Relaxed structures from a DFT study of SiCl4 adsorbed on 4H-SiC(0001), with one H on each top Si atom

They can include metastable forms and reference structures, such as a clean host or a free molecule. Learned potentials proposed many of the starting structures, and made any amorphous part.

A slab (C48Cl4H24Si49), relaxed in r2SCAN+rVV10 with the first 36 atoms held:
125
Lattice="10.6518 0 0 -5.3259 9.2248 0 0 0 32" pbc="T T F"
H 0 0 5
H 5.326 0 5
H 2.663 1.537 5
H 7.989 1.537 5
H 0 3.075 5
H 5.326 3.075 5
H -2.663 4.612 5
H 2.663 4.612 5
H 0 6.15 5
H 5.326 6.15 5
H -2.663 7.687 5
H 2.663 7.687 5
C 0 0 6.098
C 5.326 0 6.098
C 2.663 1.537 6.098
C 7.989 1.537 6.098
C 0 3.075 6.098
C 5.326 3.075 6.098
C -2.663 4.612 6.098
C 2.663 4.612 6.098
C 0 6.15 6.098
C 5.326 6.15 6.098
C -2.663 7.687 6.098
C 2.663 7.687 6.098
Si 3.551 0 6.729
Si 8.877 0 6.729
Si 0.888 1.537 6.729
Si 6.213 1.537 6.729
Si -1.775 3.075 6.729
Si 3.551 3.075 6.729
Si 0.888 4.612 6.729
Si 6.213 4.612 6.729
Si -1.775 6.15 6.729
Si 3.551 6.15 6.729
Si -4.438 7.687 6.729
Si 0.888 7.687 6.729
C 3.551 0 8.617
C 8.877 0 8.617
C 0.888 1.537 8.617
C 6.214 1.537 8.617
C -1.775 3.075 8.617
C 3.551 3.075 8.617
C 0.888 4.612 8.617
C 6.214 4.612 8.617
C -1.775 6.15 8.617
C 3.551 6.15 8.617
C -4.438 7.687 8.617
C 0.888 7.687 8.617
Si 0 0 9.246
Si 5.326 0 9.246
Si 2.663 1.537 9.246
Si 7.989 1.537 9.246
Si 0 3.075 9.246
Si 5.326 3.075 9.246
Si -2.663 4.612 9.246
Si 2.663 4.612 9.246
Si 0 6.15 9.246
Si 5.326 6.15 9.246
Si -2.663 7.687 9.246
Si 2.663 7.687 9.246
C 0 0 11.129
C 5.326 0 11.129
C 2.663 1.537 11.129
C 7.989 1.537 11.129
C 0 3.075 11.129
C 5.326 3.075 11.129
C -2.663 4.612 11.129
C 2.663 4.612 11.129
C 0 6.15 11.129
C 5.326 6.15 11.13
C -2.663 7.687 11.129
C 2.663 7.687 11.129
Si 1.776 0 11.764
Si 7.102 0 11.764
Si -0.887 1.537 11.764
Si 4.439 1.538 11.764
Si 1.776 3.075 11.764
Si 7.102 3.075 11.764
Si -0.887 4.612 11.764
Si 4.439 4.612 11.764
Si -3.55 6.15 11.764
Si 1.776 6.15 11.764
Si -0.887 7.687 11.764
Si 4.438 7.687 11.764
C 1.776 0 13.656
C 7.102 0 13.656
C -0.887 1.537 13.656
C 4.439 1.538 13.656
C 1.776 3.075 13.656
C 7.102 3.075 13.656
C -0.887 4.612 13.656
C 4.438 4.612 13.656
C -3.55 6.15 13.656
C 1.776 6.15 13.656
C -0.887 7.687 13.656
C 4.438 7.687 13.656
Si 0.001 0 14.273
Si 5.327 0 14.272
Si 2.664 1.537 14.273
Si 7.989 1.538 14.273
Si 0.001 3.074 14.272
Si 5.327 3.075 14.273
Si -2.662 4.612 14.273
Si 2.663 4.612 14.273
Si 0.001 6.15 14.273
Si 5.326 6.15 14.272
Si -2.662 7.687 14.273
Si 2.663 7.687 14.273
H 5.329 0.004 15.761
H 2.664 1.536 15.764
H 7.99 1.539 15.764
H 0.003 3.07 15.761
H 5.327 3.076 15.764
H -2.663 4.611 15.763
H 2.661 4.612 15.764
H 0.002 6.15 15.762
H 5.323 6.15 15.762
H -2.663 7.689 15.763
H 2.661 7.687 15.764
H -5.324 9.224 15.764
Cl -0.781 4.495 18.454
Cl 7.016 6.158 18.47
Cl -0.767 7.798 18.456
Si -1.724 6.15 19.133
Cl -1.712 6.149 21.155

A slab (C48Cl4H24Si49), relaxed in r2SCAN+rVV10 with the first 36 atoms held:
125
Lattice="10.6518 0 0 -5.3259 9.2248 0 0 0 32" pbc="T T F"
H 0 0 5
H 5.326 0 5
H 2.663 1.537 5
H 7.989 1.537 5
H 0 3.075 5
H 5.326 3.075 5
H -2.663 4.612 5
H 2.663 4.612 5
H 0 6.15 5
H 5.326 6.15 5
H -2.663 7.687 5
H 2.663 7.687 5
C 0 0 6.098
C 5.326 0 6.098
C 2.663 1.537 6.098
C 7.989 1.537 6.098
C 0 3.075 6.098
C 5.326 3.075 6.098
C -2.663 4.612 6.098
C 2.663 4.612 6.098
C 0 6.15 6.098
C 5.326 6.15 6.098
C -2.663 7.687 6.098
C 2.663 7.687 6.098
Si 3.551 0 6.729
Si 8.877 0 6.729
Si 0.888 1.537 6.729
Si 6.213 1.537 6.729
Si -1.775 3.075 6.729
Si 3.551 3.075 6.729
Si 0.888 4.612 6.729
Si 6.213 4.612 6.729
Si -1.775 6.15 6.729
Si 3.551 6.15 6.729
Si -4.438 7.687 6.729
Si 0.888 7.687 6.729
C 3.551 0 8.617
C 8.877 0 8.617
C 0.888 1.537 8.617
C 6.214 1.537 8.617
C -1.775 3.075 8.617
C 3.551 3.075 8.617
C 0.888 4.612 8.617
C 6.214 4.612 8.617
C -1.775 6.15 8.617
C 3.551 6.15 8.617
C -4.438 7.687 8.617
C 0.888 7.687 8.617
Si 0 0 9.246
Si 5.326 0 9.246
Si 2.663 1.537 9.246
Si 7.989 1.537 9.246
Si 0 3.075 9.246
Si 5.326 3.075 9.246
Si -2.663 4.612 9.246
Si 2.663 4.612 9.246
Si 0 6.15 9.246
Si 5.326 6.15 9.246
Si -2.663 7.687 9.246
Si 2.663 7.687 9.246
C 0 0 11.13
C 5.326 0 11.13
C 2.663 1.538 11.13
C 7.989 1.537 11.13
C 0 3.075 11.13
C 5.326 3.075 11.13
C -2.663 4.612 11.13
C 2.664 4.612 11.13
C 0 6.15 11.13
C 5.326 6.15 11.13
C -2.663 7.688 11.129
C 2.663 7.687 11.13
Si 1.775 0 11.764
Si 7.101 0 11.764
Si -0.887 1.538 11.764
Si 4.439 1.538 11.765
Si 1.776 3.075 11.764
Si 7.101 3.075 11.764
Si -0.887 4.612 11.764
Si 4.439 4.612 11.764
Si 1.776 6.15 11.764
Si -3.55 6.15 11.764
Si -0.887 7.688 11.764
Si 4.439 7.687 11.765
C 1.775 0.001 13.656
C 7.101 -0.001 13.656
C -0.887 1.538 13.656
C 4.439 1.538 13.658
C 1.776 3.075 13.656
C 7.102 3.075 13.656
C -0.887 4.613 13.656
C 4.439 4.613 13.657
C 1.776 6.15 13.656
C -3.55 6.15 13.656
C -0.888 7.688 13.656
C 4.439 7.688 13.658
Si 0 0.001 14.274
Si 5.326 0 14.274
Si 2.663 1.538 14.274
Si 7.989 1.537 14.272
Si 0 3.075 14.273
Si 5.327 3.075 14.274
Si -2.662 4.613 14.273
Si 2.664 4.612 14.272
Si 0 6.15 14.273
Si 5.327 6.15 14.274
Si -2.663 7.688 14.272
Si 2.663 7.687 14.274
H 0 0.003 15.765
H 2.662 1.539 15.765
H 7.987 1.533 15.762
H 0.002 3.075 15.762
H 5.328 3.076 15.765
H -2.664 4.614 15.762
H 2.668 4.612 15.762
H 5.329 6.149 15.765
H 0 6.152 15.762
H -2.665 7.692 15.762
H 2.661 7.686 15.765
H 0 9.223 15.765
Cl 8.839 2.977 18.429
Cl 1.019 4.679 18.452
Cl -1.87 6.279 18.456
Si -0.89 4.639 19.119
Cl -0.898 4.621 21.14

A slab (C48Cl4H24Si49), relaxed in r2SCAN+rVV10 with the first 36 atoms held:
125
Lattice="10.6518 0 0 -5.3259 9.2248 0 0 0 32" pbc="T T F"
H 0 0 5
H 5.326 0 5
H 2.663 1.537 5
H 7.989 1.537 5
H 0 3.075 5
H 5.326 3.075 5
H -2.663 4.612 5
H 2.663 4.612 5
H 0 6.15 5
H 5.326 6.15 5
H -2.663 7.687 5
H 2.663 7.687 5
C 0 0 6.098
C 5.326 0 6.098
C 2.663 1.537 6.098
C 7.989 1.537 6.098
C 0 3.075 6.098
C 5.326 3.075 6.098
C -2.663 4.612 6.098
C 2.663 4.612 6.098
C 0 6.15 6.098
C 5.326 6.15 6.098
C -2.663 7.687 6.098
C 2.663 7.687 6.098
Si 3.551 0 6.729
Si 8.877 0 6.729
Si 0.888 1.537 6.729
Si 6.213 1.537 6.729
Si -1.775 3.075 6.729
Si 3.551 3.075 6.729
Si 0.888 4.612 6.729
Si 6.213 4.612 6.729
Si -1.775 6.15 6.729
Si 3.551 6.15 6.729
Si -4.438 7.687 6.729
Si 0.888 7.687 6.729
C 3.551 0 8.617
C 8.877 0 8.617
C 0.888 1.537 8.617
C 6.214 1.537 8.617
C -1.775 3.075 8.617
C 3.551 3.075 8.617
C 0.888 4.612 8.617
C 6.214 4.612 8.617
C -1.775 6.15 8.617
C 3.551 6.15 8.617
C -4.438 7.687 8.617
C 0.888 7.687 8.617
Si 0 0 9.246
Si 5.326 0 9.246
Si 2.663 1.537 9.246
Si 7.989 1.537 9.246
Si 0 3.075 9.246
Si 5.326 3.075 9.246
Si -2.663 4.612 9.246
Si 2.663 4.612 9.246
Si 0 6.15 9.246
Si 5.326 6.15 9.246
Si -2.663 7.687 9.246
Si 2.663 7.687 9.246
C 0 0 11.129
C 5.326 0 11.129
C 2.663 1.537 11.129
C 7.989 1.537 11.129
C 0 3.075 11.129
C 5.326 3.075 11.129
C -2.663 4.612 11.129
C 2.663 4.612 11.129
C 0 6.15 11.129
C 5.326 6.15 11.129
C -2.663 7.687 11.13
C 2.663 7.687 11.129
Si 1.776 0 11.764
Si 7.102 0 11.764
Si -0.887 1.537 11.764
Si 4.439 1.538 11.764
Si 1.776 3.075 11.764
Si 7.101 3.075 11.764
Si -0.887 4.612 11.764
Si 4.439 4.612 11.764
Si -3.551 6.149 11.764
Si 1.776 6.15 11.764
Si -0.887 7.687 11.764
Si 4.438 7.687 11.764
C 1.775 0 13.657
C 7.102 0 13.656
C -0.888 1.537 13.656
C 4.439 1.538 13.655
C 1.776 3.075 13.656
C 7.101 3.075 13.656
C -0.887 4.612 13.655
C 4.438 4.612 13.656
C -3.551 6.149 13.657
C 1.776 6.15 13.656
C -0.887 7.687 13.657
C 4.438 7.687 13.655
Si -0.001 0 14.273
Si 5.326 0.001 14.273
Si 2.664 1.538 14.273
Si 7.989 1.537 14.273
Si 0 3.075 14.273
Si 5.326 3.075 14.273
Si -2.662 4.612 14.273
Si 2.663 4.612 14.273
Si 0 6.149 14.273
Si 5.326 6.15 14.273
Si -2.663 7.687 14.272
Si 2.663 7.687 14.273
H 5.327 0.004 15.762
H 2.667 1.539 15.763
H 7.989 1.537 15.763
H 0.001 3.074 15.764
H 5.327 3.076 15.764
H -2.659 4.609 15.762
H 2.663 4.612 15.764
H 0 6.145 15.763
H 5.323 6.152 15.763
H -2.663 7.687 15.762
H 2.662 7.687 15.764
H 5.322 9.223 15.762
Cl 1.674 0.082 18.465
Cl 7.07 6.004 18.463
Cl -0.757 7.716 18.465
Si -2.664 7.675 19.137
Cl -2.664 7.673 21.159

A slab (C48Cl4H24Si49), relaxed in r2SCAN+rVV10 with the first 36 atoms held:
125
Lattice="10.6518 0 0 -5.3259 9.2248 0 0 0 32" pbc="T T F"
H 0 0 5
H 5.326 0 5
H 2.663 1.537 5
H 7.989 1.537 5
H 0 3.075 5
H 5.326 3.075 5
H -2.663 4.612 5
H 2.663 4.612 5
H 0 6.15 5
H 5.326 6.15 5
H -2.663 7.687 5
H 2.663 7.687 5
C 0 0 6.098
C 5.326 0 6.098
C 2.663 1.537 6.098
C 7.989 1.537 6.098
C 0 3.075 6.098
C 5.326 3.075 6.098
C -2.663 4.612 6.098
C 2.663 4.612 6.098
C 0 6.15 6.098
C 5.326 6.15 6.098
C -2.663 7.687 6.098
C 2.663 7.687 6.098
Si 3.551 0 6.729
Si 8.877 0 6.729
Si 0.888 1.537 6.729
Si 6.213 1.537 6.729
Si -1.775 3.075 6.729
Si 3.551 3.075 6.729
Si 0.888 4.612 6.729
Si 6.213 4.612 6.729
Si -1.775 6.15 6.729
Si 3.551 6.15 6.729
Si -4.438 7.687 6.729
Si 0.888 7.687 6.729
C 3.551 0 8.617
C 8.877 0 8.617
C 0.888 1.537 8.617
C 6.214 1.537 8.617
C -1.775 3.075 8.617
C 3.551 3.075 8.617
C 0.888 4.612 8.617
C 6.214 4.612 8.617
C -1.775 6.15 8.617
C 3.551 6.15 8.617
C -4.438 7.687 8.617
C 0.888 7.687 8.617
Si 0 0 9.246
Si 5.326 0 9.246
Si 2.663 1.537 9.246
Si 7.989 1.537 9.246
Si 0 3.075 9.246
Si 5.326 3.075 9.246
Si -2.663 4.612 9.246
Si 2.663 4.612 9.246
Si 0 6.15 9.246
Si 5.326 6.15 9.246
Si -2.663 7.687 9.246
Si 2.663 7.687 9.246
C 0 0 11.13
C 5.326 0 11.13
C 2.663 1.537 11.13
C 7.989 1.537 11.129
C 0 3.075 11.129
C 5.326 3.075 11.129
C -2.663 4.612 11.129
C 2.663 4.612 11.129
C 0 6.149 11.129
C 5.326 6.149 11.13
C -2.663 7.687 11.129
C 2.663 7.687 11.129
Si 1.776 0 11.764
Si 7.102 0 11.764
Si -0.887 1.537 11.764
Si 4.439 1.537 11.764
Si 1.776 3.075 11.764
Si 7.101 3.074 11.764
Si -0.887 4.612 11.764
Si 4.439 4.612 11.764
Si -3.55 6.149 11.764
Si 1.776 6.15 11.764
Si -0.887 7.687 11.764
Si 4.439 7.687 11.764
C 1.776 0 13.656
C 7.102 -0.001 13.656
C -0.887 1.538 13.656
C 4.438 1.537 13.657
C 1.775 3.075 13.656
C 7.101 3.074 13.656
C -0.888 4.612 13.656
C 4.439 4.612 13.656
C -3.55 6.149 13.656
C 1.776 6.15 13.656
C -0.887 7.687 13.656
C 4.439 7.687 13.657
Si 0 0 14.273
Si 5.327 -0.001 14.273
Si 2.663 1.537 14.273
Si 7.989 1.537 14.273
Si 0 3.075 14.273
Si 5.326 3.074 14.273
Si -2.663 4.612 14.273
Si 2.663 4.612 14.273
Si 0.001 6.15 14.273
Si 5.326 6.149 14.273
Si -2.663 7.687 14.272
Si 2.664 7.687 14.273
H 0.001 0.003 15.763
H 2.66 1.538 15.763
H 7.989 1.537 15.764
H 0 3.076 15.764
H 5.326 3.074 15.764
H 2.663 4.612 15.764
H 7.986 4.61 15.763
H 5.326 6.146 15.763
H 0.004 6.151 15.763
H -2.663 7.687 15.762
H 2.664 7.687 15.764
H 0.003 9.223 15.763
Cl 3.63 0.089 18.498
Cl -1.704 6.01 18.485
Cl 6.091 7.667 18.497
Si -2.652 7.662 19.166
Cl -2.648 7.652 21.188
